Relaxed structures: Pnma BaBr2(001) on P63/mmc WS2(0001)

3 cells of BaBr2(001) on 14 of WS2(0001), with [100] along [5-4-10]; the film is strained by +1.7% and −2.0% in the plane and +0.5% along its normal. The learned potential PET-MAD placed the film on the substrate, for up to three pairs of terminations. DFT then relaxed up to 6 Å on each side of the interface, with the rest of the substrate held and the rest of the film rigid, and the same atoms of each slab alone.

The interface (24 Ba, 48 Br, 112 S and 56 W atoms), relaxed in r2SCAN+rVV10:
240
Lattice="-1.5837 8.2292 0 -14.2533 -2.7431 0 0 0 56" pbc="T T F"
S -12.668 -1.83 6.648
S -14.252 0.913 6.648
S -11.085 0.913 6.648
S -7.917 0.913 6.648
S -4.75 0.913 6.648
S -1.583 0.913 6.648
S -12.668 3.656 6.648
S -9.501 3.656 6.648
S -6.334 3.656 6.648
S -3.166 3.656 6.648
S -11.085 6.4 6.648
S -7.917 6.399 6.648
S -4.75 6.399 6.648
S -1.583 6.399 6.648
W -14.254 -0.916 8.21
W -11.086 -0.916 8.21
W -7.919 -0.916 8.21
W -12.67 1.827 8.21
W -9.503 1.827 8.21
W -6.335 1.827 8.21
W -3.168 1.827 8.21
W -14.254 4.57 8.21
W -11.086 4.57 8.21
W -7.919 4.57 8.21
W -4.752 4.57 8.21
W -1.584 4.57 8.21
W -6.335 7.314 8.21
W -3.168 7.314 8.21
S -12.669 -1.829 9.772
S -9.502 -1.829 9.772
S -14.253 0.914 9.772
S -11.086 0.914 9.772
S -7.918 0.914 9.772
S -4.751 0.914 9.772
S -1.584 0.914 9.772
S -12.669 3.657 9.772
S -9.502 3.657 9.772
S -6.335 3.657 9.772
S -3.167 3.657 9.772
S -7.918 6.4 9.772
S -4.751 6.4 9.772
S -1.584 6.4 9.772
S -14.253 -0.914 12.825
S -11.086 -0.914 12.825
S -7.919 -0.914 12.825
S -4.751 -0.914 12.825
S -12.67 1.829 12.825
S -9.502 1.829 12.825
S -6.335 1.829 12.825
S -3.167 1.829 12.825
S -14.253 4.572 12.825
S -11.086 4.572 12.825
S -7.918 4.572 12.825
S -4.751 4.572 12.825
S -1.584 4.572 12.825
S -3.167 7.315 12.825
W -12.67 -1.829 14.387
W -9.502 -1.829 14.387
W -14.253 0.914 14.387
W -11.086 0.914 14.387
W -7.918 0.914 14.387
W -4.751 0.914 14.387
W -1.584 0.914 14.387
W -12.67 3.657 14.387
W -9.502 3.657 14.387
W -6.335 3.657 14.387
W -3.167 3.657 14.387
W -7.918 6.401 14.387
W -4.751 6.401 14.387
W -1.584 6.4 14.387
S -14.253 -0.914 15.948
S -11.086 -0.914 15.948
S -7.919 -0.914 15.948
S -4.751 -0.914 15.948
S -12.67 1.829 15.948
S -9.502 1.829 15.948
S -6.335 1.829 15.948
S -3.167 1.829 15.948
S -14.253 4.572 15.948
S -11.086 4.572 15.948
S -7.918 4.572 15.948
S -4.751 4.572 15.948
S -1.584 4.572 15.948
S -3.167 7.315 15.948
S -12.67 -1.829 19.034
S -9.502 -1.829 19.034
S -14.253 0.914 19.034
S -11.086 0.914 19.034
S -7.918 0.914 19.034
S -4.751 0.914 19.034
S -1.584 0.914 19.034
S -12.67 3.657 19.034
S -9.502 3.657 19.034
S -6.335 3.657 19.034
S -3.167 3.657 19.034
S -7.918 6.401 19.034
S -4.751 6.401 19.034
S -1.584 6.4 19.034
W -14.253 -0.914 20.596
W -11.086 -0.914 20.596
W -7.919 -0.914 20.596
W -4.751 -0.914 20.596
W -12.67 1.829 20.596
W -9.502 1.829 20.596
W -6.335 1.829 20.596
W -3.167 1.829 20.596
W -14.253 4.572 20.596
W -11.086 4.572 20.596
W -7.918 4.572 20.596
W -4.751 4.572 20.596
W -1.584 4.572 20.596
W -3.167 7.315 20.596
S -12.67 -1.829 22.158
S -9.502 -1.829 22.158
S -14.253 0.914 22.158
S -11.086 0.914 22.158
S -7.918 0.914 22.158
S -4.751 0.914 22.158
S -1.584 0.914 22.158
S -12.67 3.657 22.158
S -9.502 3.657 22.158
S -6.335 3.657 22.158
S -3.167 3.657 22.158
S -7.918 6.401 22.158
S -4.751 6.401 22.158
S -1.584 6.4 22.158
S -14.259 -0.914 25.238
S -11.093 -0.937 25.222
S -7.92 -0.92 25.233
S -4.76 -0.911 25.235
S -12.69 1.833 25.206
S -9.499 1.829 25.205
S -6.337 1.835 25.238
S -3.174 1.835 25.238
S -14.269 4.571 25.232
S -11.088 4.574 25.218
S -7.918 4.578 25.23
S -4.758 4.575 25.235
S -1.597 4.575 25.24
S -3.17 7.314 25.234
W -11.095 0.911 26.748
W -12.677 -1.837 26.799
W -14.261 0.92 26.794
W -7.929 0.911 26.786
W -4.756 0.915 26.797
W -1.59 0.912 26.793
W -12.673 3.66 26.78
W -9.508 3.656 26.781
W -6.343 3.667 26.802
W -3.178 3.664 26.807
W -11.087 6.393 26.794
W -7.924 6.399 26.803
W -4.759 6.406 26.795
W -1.59 6.401 26.808
S -11.089 -0.905 28.346
S -12.653 1.832 28.317
S -9.531 1.815 28.317
S -11.086 4.56 28.35
S -14.259 -0.911 28.363
S -7.927 -0.912 28.368
S -4.757 -0.91 28.366
S -6.348 1.829 28.36
S -3.167 1.825 28.36
S -14.248 4.564 28.368
S -7.935 4.569 28.364
S -4.764 4.59 28.358
S -1.589 4.572 28.374
S -3.177 7.318 28.362
Br -13.604 1.619 31.419
Br -8.712 2.59 31.392
Br -4.016 3.419 31.381
Ba -10.774 0.137 31.793
Ba -6.001 0.957 31.811
Ba -1.268 1.865 31.805
Br -11.747 5.111 31.839
Br -6.969 5.969 31.827
Br -2.21 6.879 31.847
Br -12.936 -1.363 33.54
Br -8.216 -0.457 33.537
Br -3.441 0.415 33.554
Ba -13.935 3.726 33.92
Ba -9.176 4.641 33.911
Ba -4.419 5.508 33.9
Br -11.109 1.884 34.541
Br -6.347 2.755 34.556
Br -1.616 3.661 34.56
Br -11.909 6.018 36.087
Br -7.158 6.933 36.087
Br -2.407 7.847 36.087
Ba -13.142 -0.373 36.57
Ba -8.391 0.541 36.57
Ba -3.64 1.455 36.57
Br -13.766 2.853 37.068
Br -9.015 3.767 37.068
Br -4.264 4.681 37.068
Br -10.941 0.97 38.478
Br -6.19 1.884 38.478
Br -1.438 2.799 38.478
Ba -11.563 4.197 38.974
Ba -6.812 5.112 38.974
Ba -2.061 6.026 38.974
Br -12.797 -2.196 39.459
Br -8.046 -1.281 39.459
Br -3.295 -0.367 39.459
Br -13.588 1.918 41.075
Br -8.837 2.832 41.075
Br -4.086 3.747 41.075
Ba -10.772 0.081 41.558
Ba -6.021 0.995 41.558
Ba -1.269 1.91 41.558
Br -11.733 5.084 42.055
Br -6.982 5.999 42.055
Br -2.231 6.913 42.055
Br -12.974 -1.263 43.466
Br -8.223 -0.348 43.466
Br -3.472 0.566 43.466
Ba -13.936 3.74 43.962
Ba -9.185 4.654 43.962
Ba -4.434 5.568 43.962
Br -11.118 1.903 44.447
Br -6.367 2.817 44.447
Br -1.616 3.732 44.447
Br -11.911 5.998 46.037
Br -7.16 6.912 46.037
Br -2.409 7.826 46.037
Ba -13.145 -0.415 46.692
Ba -8.394 0.499 46.692
Ba -3.643 1.414 46.692
Br -13.752 2.752 46.981
Br -9.001 3.667 46.981
Br -4.25 4.581 46.981
Br -10.948 0.99 48.694
Br -6.197 1.905 48.694
Br -1.446 2.819 48.694
Ba -11.573 4.221 48.717
Ba -6.822 5.136 48.717
Ba -2.07 6.05 48.717
Br -14.315 5.673 49.441
Br -9.564 6.588 49.441
Br -4.813 7.502 49.441

The strained slab of Pnma BaBr2(001) alone (24 Ba and 48 Br atoms), relaxed in r2SCAN+rVV10:
72
Lattice="-1.5837 8.2292 0 -14.2533 -2.7431 0 0 0 32" pbc="T T F"
Br -13.522 1.565 6.825
Br -8.771 2.479 6.825
Br -4.02 3.394 6.825
Ba -10.78 0.114 7.551
Ba -6.029 1.028 7.551
Ba -1.278 1.943 7.551
Br -11.739 5.112 7.574
Br -6.988 6.026 7.574
Br -2.237 6.94 7.574
Br -12.96 -1.355 9.287
Br -8.209 -0.441 9.287
Br -3.458 0.474 9.287
Ba -13.931 3.708 9.577
Ba -9.18 4.623 9.577
Ba -4.429 5.537 9.577
Br -11.12 1.89 10.231
Br -6.368 2.804 10.231
Br -1.617 3.718 10.231
Br -11.915 6.023 11.821
Br -7.164 6.938 11.821
Br -2.412 7.852 11.821
Ba -13.148 -0.369 12.304
Ba -8.397 0.546 12.304
Ba -3.646 1.46 12.304
Br -13.772 2.857 12.802
Br -9.02 3.772 12.802
Br -4.269 4.686 12.802
Br -10.946 0.975 14.212
Br -6.195 1.889 14.212
Br -1.444 2.804 14.212
Ba -11.569 4.202 14.709
Ba -6.818 5.116 14.709
Ba -2.067 6.031 14.709
Br -12.803 -2.191 15.193
Br -8.052 -1.276 15.193
Br -3.301 -0.362 15.193
Br -13.594 1.923 16.81
Br -8.843 2.837 16.81
Br -4.092 3.752 16.81
Ba -10.777 0.086 17.293
Ba -6.026 1 17.293
Ba -1.275 1.915 17.293
Br -11.739 5.089 17.79
Br -6.988 6.003 17.79
Br -2.237 6.918 17.79
Br -12.98 -1.258 19.2
Br -8.229 -0.343 19.2
Br -3.478 0.571 19.2
Ba -13.942 3.744 19.697
Ba -9.191 4.659 19.697
Ba -4.439 5.573 19.697
Br -11.124 1.908 20.181
Br -6.373 2.822 20.181
Br -1.622 3.736 20.181
Br -11.917 6.003 21.771
Br -7.165 6.917 21.771
Br -2.414 7.831 21.771
Ba -13.151 -0.41 22.427
Ba -8.4 0.504 22.427
Ba -3.649 1.419 22.427
Br -13.758 2.757 22.716
Br -9.007 3.672 22.716
Br -4.255 4.586 22.716
Br -10.954 0.995 24.429
Br -6.203 1.909 24.429
Br -1.452 2.824 24.429
Ba -11.578 4.226 24.451
Ba -6.827 5.141 24.451
Ba -2.076 6.055 24.451
Br -14.321 5.678 25.175
Br -9.57 6.593 25.175
Br -4.819 7.507 25.175
